Relaxed structures: Fm-3m Pt(100) on Cm InGa3N4(010) [wurtzite (11-20)]

8 cells of Pt(100) on 1 of InGa3N4(010), with [011] along [001]; the film is strained by +2.0% and −4.2% in the plane and +1.5% along its normal. The learned potential PET-MAD placed the film on the substrate, for up to three pairs of terminations. DFT then relaxed up to 6 Å on each side of the interface, with the rest of the substrate held and the rest of the film rigid, and the same atoms of each slab alone.

The interface (42 Ga, 14 In, 56 N and 48 Pt atoms), relaxed in r2SCAN+rVV10:
160
Lattice="5.6767 0 0 0.0513 10.6655 0 0 0 48" pbc="T T F"
N 0.993 0.773 7.279
In 2.765 5.261 7.431
N 0.87 6.091 7.436
N 2.895 3.227 7.491
N 2.797 8.745 7.62
Ga 1.182 2.551 7.733
Ga 2.637 10.587 7.702
Ga 1.158 7.874 7.784
In 5.63 0.019 8.953
Ga 5.699 5.362 9.02
N 3.924 6.105 8.982
N 3.65 0.702 9.096
Ga 3.817 2.658 9.07
N 0.016 3.348 9.082
Ga 3.828 8.039 9.091
N 5.69 8.57 9.149
Ga 2.792 0.013 10.736
N 1.018 0.766 10.663
Ga 0.97 2.702 10.749
N 2.871 3.216 10.726
In 2.882 5.346 10.68
N 0.857 5.998 10.703
N 2.851 8.668 10.743
Ga 0.977 7.957 10.759
In 0.002 0 12.342
N 3.672 0.67 12.342
Ga 3.78 2.625 12.342
N 5.662 3.346 12.342
Ga 5.674 5.354 12.342
N 3.914 6.117 12.342
Ga 3.816 8.043 12.342
N 0.043 8.541 12.342
Ga 2.81 0.021 13.974
N 1.05 0.784 13.974
Ga 0.952 2.711 13.974
N 2.856 3.208 13.974
In 2.866 5.333 13.974
N 0.859 6.002 13.974
Ga 0.968 7.957 13.974
N 2.85 8.679 13.974
In 0.002 0 15.605
N 3.672 0.67 15.605
Ga 3.78 2.625 15.605
N 5.662 3.346 15.605
Ga 5.674 5.354 15.605
N 3.914 6.117 15.605
Ga 3.816 8.043 15.605
N 0.043 8.541 15.605
Ga 2.81 0.021 17.237
N 1.05 0.784 17.237
Ga 0.952 2.711 17.237
N 2.856 3.208 17.237
In 2.866 5.333 17.237
N 0.859 6.002 17.237
Ga 0.968 7.957 17.237
N 2.85 8.679 17.237
In 0.002 0 18.869
N 3.672 0.67 18.869
Ga 3.78 2.625 18.869
N 5.662 3.346 18.869
Ga 5.674 5.354 18.869
N 3.914 6.117 18.869
Ga 3.816 8.043 18.869
N 0.043 8.541 18.869
Ga 2.81 0.021 20.5
N 1.05 0.784 20.5
Ga 0.952 2.711 20.5
N 2.856 3.208 20.5
In 2.866 5.333 20.5
N 0.859 6.002 20.5
Ga 0.968 7.957 20.5
N 2.85 8.679 20.5
In 0.002 0 22.132
N 3.672 0.67 22.132
Ga 3.78 2.625 22.132
N 5.662 3.346 22.132
Ga 5.674 5.354 22.132
N 3.914 6.117 22.132
Ga 3.816 8.043 22.132
N 0.043 8.541 22.132
Ga 2.81 0.021 23.764
N 1.05 0.784 23.764
Ga 0.952 2.711 23.764
N 2.856 3.208 23.764
In 2.866 5.333 23.764
N 0.859 6.002 23.764
Ga 0.968 7.957 23.764
N 2.85 8.679 23.764
N 3.673 0.669 25.392
Ga 3.794 2.623 25.369
N 5.665 3.343 25.376
Ga 5.656 5.348 25.383
N 3.889 6.099 25.44
Ga 3.831 8.027 25.375
N 0.05 8.535 25.385
In 5.726 10.657 25.395
Ga 2.804 0.006 27.022
N 1.063 0.785 27.017
Ga 0.99 2.699 26.985
N 2.853 3.228 26.964
N 0.838 6.02 27
Ga 1.012 7.955 27.006
N 2.865 8.678 26.989
In 2.822 5.329 27.104
Ga 3.819 2.658 28.544
N 5.645 3.393 28.491
N 0.052 8.59 28.535
N 3.691 0.739 28.565
Ga 5.638 5.348 28.587
Ga 3.877 8.049 28.561
In 0.027 0.047 28.66
N 3.877 6.125 28.717
Pt 0.553 3.217 30.507
Pt 3.208 0.555 30.582
Pt 0.617 8.531 30.561
Pt 3.288 5.899 30.662
Pt 3.306 3.251 30.853
Pt 0.581 5.902 30.873
Pt 3.345 8.595 30.876
Pt 0.518 0.61 31.056
Pt 4.724 1.948 32.811
Pt 1.92 1.979 32.827
Pt 1.955 4.623 32.799
Pt 4.784 4.598 32.775
Pt 1.925 7.29 32.802
Pt 4.789 7.265 32.782
Pt 1.99 9.945 32.834
Pt 4.779 9.925 32.815
Pt 0.482 0.62 34.783
Pt 3.325 0.618 34.824
Pt 0.507 3.289 34.804
Pt 3.354 3.291 34.785
Pt 0.512 5.949 34.779
Pt 3.356 5.952 34.802
Pt 0.535 8.612 34.806
Pt 3.381 8.611 34.788
Pt 1.918 1.949 36.784
Pt 4.756 1.949 36.784
Pt 1.931 4.616 36.784
Pt 4.769 4.616 36.784
Pt 1.943 7.282 36.784
Pt 4.782 7.282 36.784
Pt 1.956 9.949 36.784
Pt 4.794 9.949 36.784
Pt 0.492 0.615 38.771
Pt 3.331 0.615 38.771
Pt 0.505 3.282 38.771
Pt 3.344 3.282 38.771
Pt 0.518 5.948 38.771
Pt 3.356 5.948 38.771
Pt 0.531 8.614 38.771
Pt 3.369 8.614 38.771
Pt 1.918 1.95 40.713
Pt 4.756 1.95 40.713
Pt 1.931 4.617 40.713
Pt 4.769 4.617 40.713
Pt 1.944 7.283 40.713
Pt 4.782 7.283 40.713
Pt 1.957 9.949 40.713
Pt 4.795 9.949 40.713

The slab of Cm InGa3N4(010) [wurtzite (11-20)] alone (42 Ga, 14 In and 56 N atoms), relaxed in r2SCAN+rVV10:
112
Lattice="5.6767 0 0 0.0513 10.6655 0 0 0 34.56" pbc="T T F"
N 0.993 0.773 6.505
N 2.895 3.227 6.717
In 2.765 5.261 6.658
N 0.87 6.091 6.663
N 2.797 8.745 6.847
Ga 2.637 10.587 6.929
Ga 1.182 2.551 6.96
Ga 1.158 7.874 7.01
In 5.63 0.019 8.18
Ga 5.699 5.362 8.246
N 3.924 6.105 8.208
N 3.65 0.702 8.322
Ga 3.817 2.658 8.296
N 0.016 3.348 8.308
Ga 3.828 8.039 8.317
N 5.69 8.57 8.375
N 1.018 0.766 9.889
In 2.882 5.346 9.907
N 0.857 5.998 9.93
Ga 2.792 0.013 9.963
Ga 0.97 2.702 9.976
N 2.871 3.216 9.953
Ga 0.977 7.957 9.986
N 2.851 8.668 9.97
In 0.002 0 11.568
N 3.672 0.67 11.568
Ga 3.78 2.625 11.568
N 5.662 3.346 11.568
Ga 5.674 5.354 11.568
N 3.914 6.117 11.568
Ga 3.816 8.043 11.568
N 0.043 8.541 11.568
Ga 2.81 0.021 13.2
N 1.05 0.784 13.2
Ga 0.952 2.711 13.2
N 2.856 3.208 13.2
In 2.866 5.333 13.2
N 0.859 6.002 13.2
Ga 0.968 7.957 13.2
N 2.85 8.679 13.2
In 0.002 0 14.832
N 3.672 0.67 14.832
Ga 3.78 2.625 14.832
N 5.662 3.346 14.832
Ga 5.674 5.354 14.832
N 3.914 6.117 14.832
Ga 3.816 8.043 14.832
N 0.043 8.541 14.832
Ga 2.81 0.021 16.463
N 1.05 0.784 16.463
Ga 0.952 2.711 16.463
N 2.856 3.208 16.463
In 2.866 5.333 16.463
N 0.859 6.002 16.463
Ga 0.968 7.957 16.463
N 2.85 8.679 16.463
In 0.002 0 18.095
N 3.672 0.67 18.095
Ga 3.78 2.625 18.095
N 5.662 3.346 18.095
Ga 5.674 5.354 18.095
N 3.914 6.117 18.095
Ga 3.816 8.043 18.095
N 0.043 8.541 18.095
Ga 2.81 0.021 19.727
N 1.05 0.784 19.727
Ga 0.952 2.711 19.727
N 2.856 3.208 19.727
In 2.866 5.333 19.727
N 0.859 6.002 19.727
Ga 0.968 7.957 19.727
N 2.85 8.679 19.727
In 0.002 0 21.359
N 3.672 0.67 21.359
Ga 3.78 2.625 21.359
N 5.662 3.346 21.359
Ga 5.674 5.354 21.359
N 3.914 6.117 21.359
Ga 3.816 8.043 21.359
N 0.043 8.541 21.359
Ga 2.81 0.021 22.99
N 1.05 0.784 22.99
Ga 0.952 2.711 22.99
N 2.856 3.208 22.99
In 2.866 5.333 22.99
N 0.859 6.002 22.99
Ga 0.968 7.957 22.99
N 2.85 8.679 22.99
N 3.671 0.669 24.623
Ga 3.788 2.627 24.575
N 5.663 3.337 24.584
Ga 5.655 5.349 24.599
Ga 3.836 8.035 24.584
N 0.057 8.553 24.597
In 0.019 0.017 24.662
N 3.883 6.101 24.67
Ga 0.964 2.706 26.241
N 2.823 3.244 26.182
N 0.839 6.041 26.235
N 2.876 8.685 26.239
Ga 2.839 0.03 26.309
Ga 1.004 7.996 26.254
N 1.064 0.774 26.359
In 2.817 5.355 26.384
Ga 3.97 2.537 27.544
Ga 5.452 5.258 27.634
Ga 4.046 7.888 27.592
N 5.606 3.415 27.705
N 0.08 8.566 27.825
N 3.697 0.753 27.884
In 5.65 10.602 27.931
N 3.861 6.113 28.058

The strained slab of Fm-3m Pt(100) alone (48 Pt atoms), relaxed in r2SCAN+rVV10:
48
Lattice="5.6767 0 0 0.0513 10.6655 0 0 0 23.04" pbc="T T F"
Pt 0.502 0.587 6.598
Pt 3.34 0.587 6.598
Pt 0.515 3.254 6.598
Pt 3.354 3.254 6.598
Pt 0.529 5.92 6.598
Pt 3.365 5.92 6.598
Pt 0.542 8.586 6.598
Pt 3.379 8.586 6.598
Pt 1.928 1.921 8.544
Pt 4.766 1.921 8.544
Pt 1.941 4.587 8.545
Pt 4.779 4.587 8.544
Pt 1.954 7.253 8.545
Pt 4.792 7.253 8.544
Pt 1.967 9.919 8.545
Pt 4.805 9.919 8.544
Pt 0.502 0.587 10.52
Pt 3.341 0.587 10.52
Pt 0.515 3.253 10.52
Pt 3.354 3.253 10.52
Pt 0.528 5.919 10.52
Pt 3.366 5.919 10.52
Pt 0.541 8.586 10.52
Pt 3.38 8.586 10.52
Pt 1.929 1.919 12.51
Pt 4.767 1.919 12.51
Pt 1.942 4.585 12.51
Pt 4.78 4.585 12.51
Pt 1.954 7.252 12.51
Pt 4.793 7.252 12.51
Pt 1.967 9.918 12.51
Pt 4.806 9.918 12.51
Pt 0.503 0.585 14.497
Pt 3.342 0.585 14.497
Pt 0.516 3.251 14.497
Pt 3.355 3.251 14.497
Pt 0.529 5.918 14.497
Pt 3.368 5.918 14.497
Pt 0.542 8.584 14.497
Pt 3.38 8.584 14.497
Pt 1.929 1.92 16.439
Pt 4.768 1.92 16.439
Pt 1.942 4.586 16.439
Pt 4.78 4.586 16.439
Pt 1.955 7.253 16.439
Pt 4.793 7.253 16.439
Pt 1.968 9.919 16.439
Pt 4.806 9.919 16.439
